Relaxed surfaces of Cu2HfGa (P63/mmc)

Miller indices refer to the conventional cell with roughly a = 4.1 Å, c = 7.9 Å. A slab's termination, or an adsorbate's site, needn't be the most stable one. Unless it was free, the lattice is the bulk crystal's, which may come from another functional.

A (0001) slab (8 Cu, 4 Ga and 4 Hf atoms), relaxed in PBEsol with the first 6 atoms held:
16
Lattice="4.1321 0 0 -2.066 3.5785 0 0 0 29.5709" pbc="T T F"
Ga 0 0 12.178
Cu 2.066 1.193 12.899
Hf 0 2.386 14.157
Cu 2.066 1.193 15.414
Ga 0 0 16.135
Cu 0 2.386 16.856
Cu 2.066 1.193 7.718
Ga 0 0 8.502
Cu 0 2.386 8.838
Hf 2.066 1.193 10.207
Cu 0 2.386 11.44
Hf 2.066 1.193 18.122
Cu 0 2.386 19.343
Ga 0 0 20.211
Cu 2.066 1.193 20.966
Hf 0 2.386 21.935

A (11-20) slab (20 Cu, 10 Ga and 10 Hf atoms), relaxed in PBEsol:
40
Lattice="7.1569 0 0 0 7.9142 0 0 0 23.2641" pbc="T T F"
Ga 3.578 0 7.398
Cu 1.162 0.682 7.421
Cu 1.162 3.275 7.421
Ga 3.578 3.957 7.398
Cu 5.995 4.639 7.421
Cu 5.995 7.232 7.421
Hf 5.983 1.979 7.653
Hf 1.174 5.936 7.653
Hf 2.306 1.979 9.48
Hf 4.851 5.936 9.48
Ga 0 0 9.574
Cu 4.722 0.713 9.587
Cu 4.722 3.245 9.587
Ga 0 3.957 9.574
Cu 2.435 4.67 9.587
Cu 2.435 7.202 9.587
Ga 3.578 0 11.632
Cu 1.228 0.724 11.632
Hf 6.008 1.979 11.632
Cu 1.228 3.233 11.632
Ga 3.578 3.957 11.632
Cu 5.929 4.681 11.632
Hf 1.149 5.936 11.632
Cu 5.929 7.19 11.632
Ga 0 0 13.691
Cu 4.722 0.713 13.677
Cu 4.722 3.245 13.677
Ga 0 3.957 13.691
Cu 2.435 4.67 13.677
Cu 2.435 7.202 13.677
Hf 2.306 1.979 13.784
Hf 4.851 5.936 13.784
Hf 5.983 1.979 15.611
Hf 1.174 5.936 15.611
Cu 1.162 0.682 15.843
Cu 1.162 3.275 15.843
Cu 5.995 4.639 15.843
Cu 5.995 7.232 15.843
Ga 3.578 0 15.866
Ga 3.578 3.957 15.866

A (10-12) slab (16 Cu, 8 Ga and 8 Hf atoms), relaxed in PBEsol with the first 13 atoms held:
32
Lattice="4.1321 0 0 0 10.6704 0 0 0 24.7732" pbc="T T F"
Cu 0 0.27 10.237
Cu 0 4.805 11.121
Hf 2.066 6.537 11.08
Ga 2.066 3.47 11.522
Ga 0 8.805 11.522
Cu 0 2.135 11.924
Hf 2.066 0.402 11.965
Cu 0 6.67 12.808
Cu 2.066 8.54 12.891
Hf 0 4.137 13.734
Cu 2.066 2.404 13.776
Ga 0 1.07 14.177
Ga 2.066 6.405 14.177
Cu 0 0.964 7.562
Cu 2.066 2.56 7.698
Ga 2.066 0.233 8.536
Cu 2.066 7.156 8.521
Hf 0 8.885 8.546
Ga 0 5.966 8.836
Cu 2.066 4.58 9.198
Hf 0 2.816 9.366
Cu 2.066 9.082 10.192
Cu 2.066 10.372 14.593
Hf 0 8.54 14.76
Cu 2.066 4.344 15.602
Cu 0 5.948 15.636
Hf 2.066 1.746 16.338
Cu 0 0.043 16.438
Ga 0 3.592 16.688
Hf 2.066 6.848 16.89
Ga 2.066 9.656 17.165
Cu 0 8.378 17.407

A (10-13) slab (40 Cu, 20 Ga and 20 Hf atoms), relaxed in PBEsol:
80
Lattice="4.1321 0 0 0 26.6747 0 0 0 25.6171" pbc="T T F"
Ga 0 2.685 7.944
Ga 2.066 7.539 8.272
Cu 0 0.048 8.445
Hf 2.066 4.48 8.402
Cu 0 8.791 8.357
Cu 2.066 13.556 8.368
Ga 0 20.813 8.529
Cu 0 6.217 8.595
Hf 0 17.706 8.601
Cu 2.066 22.051 8.587
Cu 2.066 1.659 8.73
Hf 2.066 10.498 8.733
Cu 0 15.007 8.785
Cu 2.066 19.449 8.774
Hf 0 23.771 8.93
Ga 0 12.462 8.953
Ga 2.066 25.872 9.324
Cu 0 10.423 10.366
Ga 0 4.573 10.507
Cu 2.066 6.034 10.493
Hf 2.066 15.02 10.478
Hf 0 1.454 10.607
Cu 2.066 23.715 10.558
Cu 2.066 12.303 10.709
Cu 0 19.355 10.68
Cu 2.066 3.232 10.771
Hf 0 7.741 10.804
Ga 2.066 17.982 10.751
Cu 0 16.638 10.915
Cu 0 25.502 10.942
Hf 2.066 21.038 11.042
Ga 2.066 9.872 11.578
Ga 0 23.147 11.798
Cu 2.066 7.544 12.477
Hf 0 12.089 12.462
Cu 0 3.265 12.625
Cu 0 20.851 12.707
Hf 2.066 25.402 12.667
Ga 2.066 1.816 12.809
Cu 2.066 13.752 12.817
Ga 0 15.153 12.809
Cu 2.066 16.554 12.8
Cu 0 9.456 12.91
Cu 0 0.367 12.993
Hf 2.066 4.905 12.95
Cu 2.066 22.763 13.141
Hf 0 18.218 13.155
Ga 0 7.159 13.82
Ga 2.066 20.434 14.039
Hf 2.066 9.269 14.575
Cu 0 4.805 14.675
Cu 0 13.668 14.702
Cu 2.066 0.399 14.846
Hf 0 22.565 14.813
Cu 0 10.951 14.937
Ga 2.066 12.324 14.866
Cu 2.066 18.003 14.908
Hf 0 2.177 15.01
Cu 2.066 6.591 15.059
Hf 2.066 15.286 15.14
Cu 2.066 24.273 15.124
Ga 0 25.733 15.11
Cu 0 19.883 15.251
Ga 2.066 4.435 16.293
Hf 0 6.535 16.688
Ga 0 17.845 16.664
Cu 2.066 10.857 16.843
Cu 0 15.299 16.832
Cu 2.066 1.973 16.887
Hf 2.066 19.808 16.884
Cu 2.066 8.256 17.03
Hf 0 12.6 17.016
Cu 0 24.09 17.022
Ga 0 9.493 17.088
Cu 0 3.584 17.172
Cu 2.066 16.751 17.249
Hf 2.066 25.826 17.215
Cu 0 21.515 17.26
Ga 2.066 22.767 17.345
Ga 0 0.947 17.673

A (10-10) slab (24 Cu, 12 Ga and 12 Hf atoms), relaxed in PBEsol:
48
Lattice="7.9142 0 0 0 8.2641 0 0 0 25.7354" pbc="T T F"
Ga 0.345 0.011 7.659
Ga 3.612 0.011 7.659
Cu 4.672 2.109 8.643
Cu 7.2 2.109 8.643
Cu 4.655 6.171 8.633
Cu 7.217 6.171 8.633
Hf 1.979 2.048 8.757
Hf 1.979 6.253 8.809
Cu 0.669 4.149 9.629
Cu 3.288 4.149 9.629
Hf 5.936 8.243 9.751
Hf 5.936 4.182 9.916
Cu 0.742 0.03 10.105
Cu 3.215 0.03 10.105
Ga 3.965 2.139 11.031
Ga 7.907 2.139 11.031
Ga 0.014 6.173 11.086
Ga 3.943 6.173 11.086
Hf 1.979 4.156 12.097
Cu 4.688 0.088 12.213
Cu 7.183 0.088 12.213
Cu 4.683 4.095 12.332
Cu 7.188 4.095 12.332
Hf 1.979 8.211 12.438
Hf 5.936 6.251 13.297
Cu 0.726 2.103 13.404
Cu 3.231 2.103 13.404
Cu 0.731 6.11 13.523
Cu 3.226 6.11 13.523
Hf 5.936 2.042 13.638
Ga 3.971 0.025 14.649
Ga 7.9 0.025 14.649
Ga 0.008 4.059 14.705
Ga 3.95 4.059 14.705
Cu 4.699 6.168 15.631
Cu 7.172 6.168 15.631
Hf 1.979 2.016 15.819
Hf 1.979 6.219 15.984
Cu 4.626 2.049 16.107
Cu 7.245 2.049 16.107
Hf 5.936 8.209 16.926
Hf 5.936 4.151 16.979
Cu 0.698 0.027 17.102
Cu 3.26 0.027 17.102
Cu 0.715 4.089 17.093
Cu 3.242 4.089 17.093
Ga 4.302 6.187 18.076
Ga 7.569 6.187 18.076

A (11-21) slab (48 Cu, 24 Ga and 24 Hf atoms), relaxed in PBEsol:
96
Lattice="8.928 0 0 3.1908 13.1138 0 0 0 26.9942" pbc="T T F"
Ga 5.408 2.548 7.724
Cu 2.126 6.782 7.713
Cu 4.903 0.069 7.809
Cu 7.366 0.946 8.271
Cu 4.517 7.471 8.289
Ga 7.881 3.459 8.427
Hf 4.002 4.925 8.358
Ga 4.869 9.927 8.421
Hf 10.086 11.443 8.459
Cu 6.59 5.543 8.622
Cu 3.717 12.106 8.675
Cu 8.99 6.481 9.104
Hf 0.866 1.569 9.192
Hf 6.914 8.124 9.197
Ga 7.488 10.96 9.292
Cu 6.092 13.022 9.265
Cu 3.38 2.491 9.369
Ga 1.498 4.426 9.369
Cu 9.425 9.038 9.356
Cu 2.753 10.058 9.976
Cu 5.603 3.572 10.085
Hf 2.458 7.354 10.099
Hf 5.34 0.796 10.158
Ga 5.143 6.154 10.596
Ga 11.205 12.744 10.616
Cu 7.663 2.136 10.672
Cu 4.785 8.643 10.71
Hf 7.775 4.868 10.987
Hf 4.875 11.357 11.022
Cu 0.922 3.063 11.393
Cu 6.985 9.614 11.39
Ga 2.618 1.114 11.478
Ga 8.672 7.665 11.464
Hf 9.536 10.573 11.65
Hf 3.452 4.027 11.696
Cu 10.218 5.673 11.725
Cu 7.331 12.212 11.7
Ga 6.057 2.669 12.395
Cu 3.522 6.682 12.434
Ga 3.191 9.234 12.414
Cu 6.384 0.09 12.465
Cu 5.752 5.08 12.829
Cu 2.87 11.651 12.838
Hf 8.805 1.189 12.995
Hf 5.941 7.734 13.006
Cu 7.962 6.05 13.395
Cu 5.099 12.607 13.389
Ga 9.528 4.177 13.493
Ga 6.737 10.751 13.502
Cu 2.238 2.321 13.605
Cu 8.304 8.878 13.6
Hf 4.27 0.625 13.999
Hf 10.325 7.194 13.988
Cu 4.468 3.277 14.156
Cu 10.514 9.849 14.165
Cu 6.691 1.724 14.529
Ga 4.147 5.694 14.581
Cu 3.816 8.246 14.56
Ga 10.209 12.259 14.599
Cu 8.934 2.717 15.294
Hf 6.73 4.355 15.344
Cu 6.048 9.255 15.269
Hf 3.886 10.901 15.298
Ga 1.529 0.7 15.516
Ga 7.593 7.264 15.531
Cu 9.281 5.314 15.604
Cu 6.416 11.865 15.602
Hf 2.463 3.571 15.972
Hf 8.491 10.06 16.008
Cu 2.553 6.285 16.284
Cu 8.602 12.792 16.322
Ga 5.06 2.184 16.378
Ga 2.195 8.774 16.398
Hf 7.735 1.018 16.836
Hf 4.88 7.575 16.895
Cu 10.663 11.356 16.909
Cu 4.585 4.87 17.018
Cu 6.841 5.89 17.639
Ga 5.84 10.502 17.625
Cu 3.958 12.437 17.625
Cu 1.246 1.906 17.73
Ga 8.778 3.968 17.702
Hf 3.281 0.245 17.802
Hf 9.352 6.804 17.797
Cu 7.276 8.447 17.89
Cu 3.62 2.822 18.319
Cu 9.675 9.385 18.372
Hf 6.18 3.485 18.535
Ga 2.468 5.001 18.573
Hf 3.336 10.003 18.636
Ga 8.385 11.469 18.568
Cu 5.709 0.869 18.723
Cu 2.82 7.457 18.706
Cu 8.172 1.745 19.186
Cu 5.211 8.146 19.281
Ga 10.857 12.38 19.27

A (10-11) slab (32 Cu, 16 Ga and 16 Hf atoms), relaxed in PBEsol:
64
Lattice="8.2641 0 0 2.066 8.6857 0 0 0 28.0426" pbc="T T F"
Ga 8.334 1.378 7.944
Cu 6.56 3.145 7.997
Cu 1.775 3.147 8.065
Cu 4.066 7.734 8.163
Cu 8.213 7.041 8.612
Ga 4.128 3.361 8.92
Hf 2.553 5.738 8.945
Hf 5.642 5.705 8.881
Ga 8.256 4.514 9.112
Hf 6.002 1.099 9.47
Hf 2.242 1.145 9.707
Cu 2.032 8.295 9.735
Cu 6.198 8.074 9.841
Cu 1.992 3.715 10.542
Cu 6.256 3.676 10.478
Cu 8.232 2.057 10.695
Ga 4.1 7.172 10.842
Ga 8.315 7.357 10.94
Cu 4.197 2.021 11.105
Cu 6.294 6.013 11.483
Cu 2.009 6.035 11.585
Hf 4.14 4.496 11.988
Hf 8.274 4.348 12.157
Ga 6.299 2.146 12.385
Ga 2.012 2.132 12.453
Hf 2.16 8.599 12.505
Hf 6.102 8.506 12.6
Cu 8.288 6.844 13.246
Cu 4.091 6.879 13.338
Cu 4.178 2.324 13.705
Cu 8.248 2.32 13.917
Ga 6.195 5.744 13.976
Cu 6.215 0.468 14.126
Ga 2.069 5.73 14.067
Cu 2.02 0.464 14.338
Cu 4.173 4.595 14.705
Cu 8.24 4.63 14.797
Hf 2.162 2.968 15.442
Hf 6.104 2.875 15.538
Ga 4.186 0.657 15.59
Ga 8.163 0.642 15.657
Hf 8.254 7.126 15.886
Hf 4.124 6.978 16.054
Cu 6.255 5.439 16.458
Cu 1.97 5.461 16.56
Cu 2.001 0.767 16.938
Ga 8.213 4.117 17.103
Ga 4.165 4.302 17.201
Cu 6.23 0.732 17.347
Cu 6.272 7.759 17.501
Cu 2.008 7.798 17.564
Cu 2.067 3.4 18.201
Hf 3.956 1.644 18.335
Cu 6.232 3.179 18.308
Hf 8.461 1.689 18.572
Ga 8.272 6.96 18.931
Hf 5.711 5.736 19.098
Ga 4.136 8.113 19.123
Hf 2.622 5.769 19.162
Cu 8.316 4.433 19.431
Cu 4.198 3.74 19.88
Cu 6.489 8.327 19.977
Cu 9.968 8.329 20.045
Ga 6.128 1.41 20.098

A (20-23) slab (56 Cu, 28 Ga and 28 Hf atoms), relaxed in PBEsol:
112
Lattice="8.2641 0 0 2.066 19.1256 0 0 0 25.3655" pbc="T T F"
Ga 2.068 19.025 7.862
Cu 4.134 5.096 8.074
Hf 2.059 11.762 8.199
Hf 6.206 11.76 8.202
Ga 4.119 13.964 8.175
Ga 8.277 13.96 8.175
Cu 4.203 17.725 8.174
Cu 8.197 17.723 8.174
Cu 2.099 3.469 8.352
Cu 6.165 3.468 8.351
Cu 4.13 10.015 8.422
Cu 8.267 9.997 8.427
Cu 8.266 5.003 8.461
Hf 6.199 15.937 8.492
Hf 2.069 16.162 8.55
Ga 2.054 8.887 8.901
Ga 6.211 8.897 8.9
Ga 8.264 2.584 9.067
Cu 4.136 7.492 9.272
Cu 8.265 7.363 9.412
Ga 4.132 2.987 9.521
Hf 2.115 0.799 9.634
Hf 6.15 0.8 9.633
Cu 2.067 13.833 9.734
Hf 2.249 5.632 9.794
Hf 6.018 5.629 9.796
Cu 4.131 12.033 9.836
Cu 8.266 12.029 9.846
Cu 6.197 13.759 9.802
Cu 6.199 18.227 9.777
Cu 2.066 18.287 10.278
Ga 4.144 17.012 10.548
Ga 8.253 17.013 10.548
Cu 1.921 3.153 10.957
Cu 6.341 3.152 10.959
Hf 4.133 9.541 11.069
Hf 8.263 9.55 11.072
Cu 2.056 7.86 11.214
Cu 6.208 7.858 11.213
Ga 2.071 11.812 11.185
Ga 6.193 11.788 11.209
Cu 6.198 15.806 11.18
Cu 2.067 15.865 11.211
Cu 4.133 1.201 11.274
Cu 8.264 1.34 11.337
Hf 4.111 14.131 11.494
Hf 8.286 14.133 11.489
Ga 4.133 6.593 11.812
Ga 8.263 6.557 11.775
Hf 4.13 3.637 12.42
Cu 2.022 5.275 12.398
Cu 6.241 5.272 12.4
Cu 4.125 11.743 12.633
Cu 8.271 11.754 12.623
Hf 6.197 18.06 12.592
Ga 2.066 1.266 12.683
Ga 6.198 1.266 12.683
Cu 2.073 9.915 12.732
Cu 6.191 9.904 12.742
Hf 8.265 3.598 12.774
Hf 2.068 18.021 12.946
Cu 4.176 16.383 12.967
Cu 8.221 16.386 12.965
Ga 2.066 15.065 13.553
Ga 6.199 15.101 13.591
Hf 2.087 7.528 13.872
Hf 6.176 7.525 13.876
Cu 4.132 1.193 14.029
Cu 8.263 1.331 14.092
Cu 4.131 5.794 14.154
Cu 8.264 5.852 14.185
Ga 4.127 9.847 14.181
Ga 8.269 9.87 14.156
Cu 4.142 13.798 14.151
Cu 8.255 13.8 14.153
Hf 2.065 12.117 14.297
Hf 6.199 12.109 14.294
Cu 4.277 18.505 14.408
Cu 8.121 18.507 14.406
Ga 2.054 4.646 14.817
Ga 6.209 4.645 14.817
Cu 4.132 3.371 15.087
Cu 2.067 9.625 15.529
Cu 6.196 9.629 15.52
Cu 8.264 3.432 15.588
Cu 4.131 7.826 15.632
Cu 8.266 7.899 15.563
Hf 3.949 16.026 15.571
Hf 8.445 16.03 15.57
Hf 2.017 1.734 15.732
Hf 6.247 1.733 15.732
Ga 2.066 18.671 15.845
Cu 6.197 14.295 15.953
Cu 2.063 14.166 16.094
Ga 6.198 19.074 16.299
Ga 4.144 12.771 16.464
Ga 8.251 12.761 16.465
Hf 4.129 5.496 16.815
Hf 8.263 5.721 16.874
Cu 2.068 11.643 16.943
Cu 6.195 11.661 16.939
Cu 6.197 16.655 16.904
Cu 4.099 18.19 17.014
Cu 8.297 18.19 17.015
Cu 1.995 3.933 17.192
Cu 6.265 3.935 17.191
Ga 2.079 7.694 17.19
Ga 6.185 7.699 17.19
Hf 4.139 9.897 17.166
Hf 8.256 9.898 17.164
Cu 2.064 16.562 17.292
Ga 4.131 2.633 17.503

A (21-30) slab (32 Cu, 16 Ga and 16 Hf atoms), relaxed in PBEsol with the first 27 atoms held:
64
Lattice="7.9142 0 0 0 10.9324 0 0 0 25.3694" pbc="T T F"
Cu 0.721 3.124 10.656
Cu 3.236 3.124 10.656
Hf 5.936 3.124 10.656
Ga 0 0.781 11.107
Ga 3.957 0.781 11.107
Hf 1.979 9.371 11.558
Cu 4.678 9.371 11.558
Cu 7.193 9.371 11.558
Cu 0.721 7.028 12.008
Cu 3.236 7.028 12.008
Hf 5.936 7.028 12.008
Ga 0 4.685 12.459
Ga 3.957 4.685 12.459
Hf 1.979 2.343 12.91
Cu 4.678 2.343 12.91
Cu 7.193 2.343 12.91
Cu 0.721 0 13.361
Cu 3.236 0 13.361
Hf 5.936 0 13.361
Ga 0 8.59 13.812
Ga 3.957 8.59 13.812
Hf 1.979 6.247 14.263
Cu 4.678 6.247 14.263
Cu 7.193 6.247 14.263
Cu 0.721 3.904 14.714
Cu 3.236 3.904 14.714
Hf 5.936 3.904 14.714
Cu 4.679 8.456 7.565
Cu 7.193 8.456 7.565
Cu 0.669 6.118 7.876
Cu 3.288 6.118 7.876
Hf 1.979 8.379 7.921
Hf 5.936 6.171 8.064
Ga 4.072 3.832 8.288
Ga 7.8 3.832 8.288
Cu 4.672 1.509 8.838
Cu 7.199 1.509 8.838
Hf 1.979 1.584 8.943
Cu 0.671 10.236 9.187
Cu 3.286 10.236 9.187
Hf 5.936 10.098 9.306
Ga 3.977 7.794 9.806
Ga 7.894 7.794 9.806
Hf 1.979 5.554 10.138
Cu 4.658 5.426 10.238
Cu 7.213 5.426 10.238
Ga 0.012 1.563 15.169
Ga 3.945 1.563 15.169
Cu 4.678 10.152 15.511
Cu 7.194 10.152 15.511
Hf 1.979 10.153 15.679
Hf 5.936 7.77 16.087
Cu 0.696 7.786 16.195
Cu 3.262 7.786 16.195
Ga 0.053 5.452 16.632
Ga 3.904 5.452 16.632
Hf 1.979 3.11 16.891
Cu 4.659 3.115 16.999
Cu 7.213 3.115 16.999
Hf 5.936 0.783 17.316
Cu 0.701 0.818 17.46
Cu 3.256 0.818 17.46
Ga 4.267 9.448 17.812
Ga 7.604 9.448 17.812

A (10-16) slab (36 Cu, 18 Ga and 18 Hf atoms), relaxed in PBEsol:
72
Lattice="4.1321 0 0 0 22.883 0 0 0 25.4291" pbc="T T F"
Cu 2.066 16.656 7.582
Cu 2.066 1.587 7.655
Hf 2.066 8.507 7.85
Cu 2.066 11.623 8.048
Hf 2.066 19.333 8.026
Ga 0 3.004 8.06
Cu 2.066 4.226 8.092
Ga 2.066 14.231 8.164
Ga 0 10.552 8.499
Cu 0 20.92 8.632
Cu 0 13.064 8.744
Hf 0 5.767 8.83
Ga 2.066 22.232 8.805
Cu 0 0.692 9.06
Hf 0 15.991 9.062
Cu 0 8.294 9.357
Cu 2.066 17.542 9.924
Hf 2.066 2.216 10.059
Cu 2.066 9.855 10.106
Ga 0 18.914 10.066
Ga 2.066 7.375 10.425
Cu 2.066 4.929 10.462
Hf 2.066 12.491 10.48
Cu 2.066 20.306 10.476
Cu 0 14.12 11.078
Hf 0 21.846 11.235
Ga 2.066 15.476 11.281
Ga 0 4.081 11.489
Cu 0 6.566 11.48
Cu 0 1.598 11.619
Cu 0 16.905 11.607
Hf 0 9.267 11.815
Hf 2.066 18.489 12.411
Cu 2.066 10.778 12.48
Cu 2.066 3.228 12.603
Ga 2.066 0.748 12.715
Ga 0 12.19 12.715
Cu 2.066 21.152 12.826
Cu 2.066 13.602 12.949
Hf 2.066 5.89 13.018
Hf 0 15.112 13.615
Cu 0 7.474 13.822
Cu 0 22.781 13.81
Cu 0 17.814 13.949
Ga 0 20.298 13.94
Ga 2.066 8.903 14.148
Hf 0 2.533 14.194
Cu 0 10.259 14.351
Hf 2.066 11.888 14.949
Cu 2.066 4.074 14.953
Ga 2.066 17.005 15.004
Cu 2.066 19.45 14.967
Cu 2.066 14.524 15.323
Ga 0 5.465 15.363
Hf 2.066 22.163 15.37
Cu 2.066 6.838 15.505
Cu 0 16.086 16.072
Cu 0 0.805 16.369
Hf 0 8.388 16.367
Ga 2.066 2.147 16.624
Hf 0 18.612 16.599
Cu 0 11.315 16.685
Cu 0 3.46 16.797
Ga 0 13.828 16.93
Ga 2.066 10.148 17.265
Cu 2.066 20.154 17.337
Hf 2.066 5.047 17.404
Cu 2.066 12.757 17.381
Ga 0 21.376 17.369
Hf 2.066 15.873 17.579
Cu 2.066 7.723 17.847
Cu 2.066 22.792 17.774

A (11-23) slab (56 Cu, 28 Ga and 28 Hf atoms), relaxed in PBEsol:
112
Lattice="10.6704 0 0 -4.8004 13.4849 0 0 0 26.386" pbc="T T F"
Cu -2.779 8.753 7.837
Cu 1.41 6.944 8.028
Cu 3.7 0.012 8.146
Cu -0.329 2.185 8.09
Ga 1.287 0.26 8.282
Ga 2.688 4.866 8.258
Hf 5.443 4.927 8.288
Ga 0.386 11.542 8.256
Hf 3.113 11.627 8.253
Cu -0.521 9.255 8.446
Cu 8.625 0.591 8.711
Cu 4.247 2.594 8.663
Cu 1.919 9.346 8.678
Ga 8.16 3.042 8.818
Cu 6.234 7.308 8.769
Hf -0.187 4.808 8.917
Ga 5.757 9.696 8.874
Hf -2.42 11.178 8.928
Cu 1.702 2.824 9.249
Hf 6.052 0.565 9.405
Cu 5.586 12.144 9.38
Cu 7.91 5.485 9.46
Hf 3.636 7.369 9.468
Ga 0.536 7.804 10.087
Cu 6.157 3.277 10.177
Cu 3.757 10.051 10.232
Ga 3.19 1.119 10.265
Hf -2.406 8.106 10.297
Hf -0.198 1.206 10.5
Cu 1.784 5.746 10.503
Cu -0.594 12.447 10.5
Ga 5.864 5.872 10.844
Ga 3.468 12.585 10.802
Hf 3.63 3.916 10.965
Hf 1.178 10.561 10.986
Cu -3.164 12.797 11.029
Cu 7.913 1.605 11.113
Cu -0.842 6.043 11.133
Cu 5.626 8.363 11.147
Ga 0.527 3.937 11.523
Ga -1.825 10.681 11.596
Hf 8.11 4.151 11.891
Hf 5.751 10.944 11.873
Cu 3.699 6.409 11.997
Cu 1.292 13.12 11.981
Cu 1.884 1.999 12.08
Cu -0.502 8.7 12.116
Ga 5.829 2.085 12.335
Ga 3.501 8.836 12.351
Cu -0.814 2.306 12.781
Cu -3.197 9.008 12.766
Hf 3.544 -0.001 12.905
Cu 5.55 4.471 12.875
Hf 1.166 6.761 12.851
Cu 3.173 11.202 12.86
Ga 0.535 0.19 13.193
Ga -1.865 6.933 13.193
Hf 8.196 0.382 13.481
Cu 3.767 2.663 13.526
Hf 5.773 7.104 13.535
Cu 1.389 9.395 13.511
Cu -0.534 4.858 13.62
Cu -2.917 11.56 13.605
Ga 3.439 5.029 14.035
Ga 1.111 11.78 14.051
Cu 7.441 5.165 14.27
Cu 5.056 11.867 14.306
Cu 5.648 0.746 14.405
Cu 3.241 7.456 14.389
Hf 1.189 2.922 14.513
Hf -1.171 9.714 14.495
Ga 8.765 3.185 14.79
Ga 6.413 9.928 14.863
Cu 1.314 5.503 15.239
Cu 7.781 7.822 15.253
Cu -0.973 12.26 15.273
Cu 10.103 1.069 15.357
Hf 5.762 3.304 15.4
Hf 3.309 9.95 15.421
Ga 1.075 7.993 15.542
Ga 3.472 1.28 15.584
Cu 7.533 1.418 15.886
Cu 5.156 8.119 15.883
Hf -3.533 12.659 15.886
Hf -1.325 5.76 16.089
Ga 3.749 12.746 16.121
Cu 3.183 3.814 16.154
Cu 0.783 10.588 16.209
Ga 6.404 6.062 16.299
Hf 3.304 6.497 16.918
Cu -0.971 8.38 16.926
Cu 1.353 1.721 17.006
Hf 0.888 13.3 16.981
Cu 5.238 11.041 17.137
Hf 9.36 2.688 17.458
Ga 1.183 4.169 17.512
Hf 7.127 9.058 17.469
Cu 0.705 6.557 17.617
Ga -1.22 10.824 17.568
Cu 5.021 4.52 17.708
Cu 2.692 11.272 17.723
Cu -1.685 13.275 17.675
Cu 7.461 4.611 17.94
Ga 10.453 0.121 18.104
Hf 3.826 2.239 18.133
Ga 6.553 2.324 18.13
Hf 1.497 8.939 18.098
Ga 4.251 8.999 18.128
Cu 8.04 0.369 18.24
Cu -3.402 11.68 18.296
Cu 5.53 6.922 18.359
Cu -0.952 5.113 18.549

A (11-22) slab (24 Cu, 12 Ga and 12 Hf atoms), relaxed in PBEsol:
48
Lattice="7.1569 0 0 0 8.928 0 0 0 25.9886" pbc="T T F"
Ga 7.112 4.624 7.739
Cu 2.279 4.052 7.941
Cu 1.398 8.596 7.894
Hf 4.611 5.171 8.623
Hf 6.214 0.619 8.783
Cu 1.255 2.004 8.89
Cu 2.313 6.465 8.87
Ga 3.695 2.493 9.168
Ga 7.03 6.928 9.224
Cu 4.556 7.668 9.54
Cu 6.059 3.132 9.619
Hf 1.276 4.305 10.308
Hf 2.238 8.791 10.254
Cu 4.664 0.964 10.819
Cu 5.997 5.349 10.844
Ga 3.558 6.056 11.135
Ga 0.043 1.606 11.193
Cu 2.45 2.24 11.478
Cu 1.182 6.682 11.54
Hf 5.953 7.838 11.952
Hf 4.808 3.339 12.112
Cu 2.426 4.48 12.673
Cu 1.184 8.876 12.718
Ga 3.577 0.652 13.006
Ga 7.155 5.09 12.983
Cu 6.005 1.262 13.316
Cu 4.762 5.794 13.271
Hf 1.23 2.404 13.876
Hf 2.374 6.832 14.037
Cu 4.761 7.988 14.449
Cu 6.028 3.502 14.511
Ga 3.621 4.137 14.795
Ga 7.137 8.615 14.854
Cu 2.418 0.393 15.144
Cu 1.086 4.778 15.17
Hf 4.855 1.437 15.681
Hf 5.816 5.879 15.735
Cu 2.48 2.61 16.37
Cu 0.978 7.002 16.449
Ga 0.116 3.249 16.821
Ga 3.451 7.742 16.764
Cu 4.833 3.738 17.098
Cu 5.892 8.206 17.119
Hf 2.636 5.123 17.205
Hf 1.033 0.571 17.365
Cu 5.858 1.691 18.047
Cu 4.977 6.075 18.094
Ga 3.533 1.118 18.25

A (20-21) slab (24 Cu, 12 Ga and 12 Hf atoms), relaxed in PBEsol with the first 18 atoms held:
48
Lattice="4.1321 0 0 2.066 16.2279 0 0 0 25.1667" pbc="T T F"
Hf 4.132 12.983 10.686
Cu 4.132 3.511 10.99
Cu 4.132 15.616 11.281
Ga 2.066 10.79 11.413
Cu 4.132 5.964 11.545
Cu 2.066 1.841 11.836
Hf 4.132 8.597 12.14
Ga 2.066 14.65 12.286
Hf 2.066 4.474 12.431
Cu 4.132 11.23 12.736
Cu 2.066 7.108 13.026
Ga 4.132 2.282 13.158
Cu 4.132 13.683 13.29
Cu 2.066 9.561 13.581
Hf 2.066 0.089 13.885
Ga 4.132 6.141 14.031
Hf 2.066 12.194 14.176
Cu 2.066 2.722 14.481
Cu 2.066 4.302 7.589
Cu 4.132 0.224 7.926
Ga 4.132 11.272 7.938
Cu 2.066 6.745 8.141
Cu 4.132 2.704 8.279
Hf 2.066 9.428 8.674
Ga 4.132 15.591 8.804
Hf 4.132 5.276 8.972
Cu 2.066 12.051 9.145
Cu 4.132 7.905 9.387
Ga 2.066 2.991 9.63
Cu 2.066 14.481 9.71
Cu 4.132 10.342 10.181
Hf 4.132 0.898 10.404
Ga 2.066 7.005 10.576
Cu 2.066 14.833 14.718
Ga 4.132 10.05 14.855
Cu 2.066 5.164 14.968
Cu 4.132 1.119 15.279
Hf 2.066 7.77 15.658
Ga 4.132 14.094 15.906
Hf 4.132 3.622 16.015
Cu 2.066 10.346 16.3
Cu 4.132 6.247 16.621
Ga 2.066 1.439 16.803
Cu 2.066 13.046 16.78
Cu 4.132 8.807 16.98
Hf 4.132 11.587 17.235
Hf 2.066 15.681 17.162
Ga 2.066 5.011 17.39
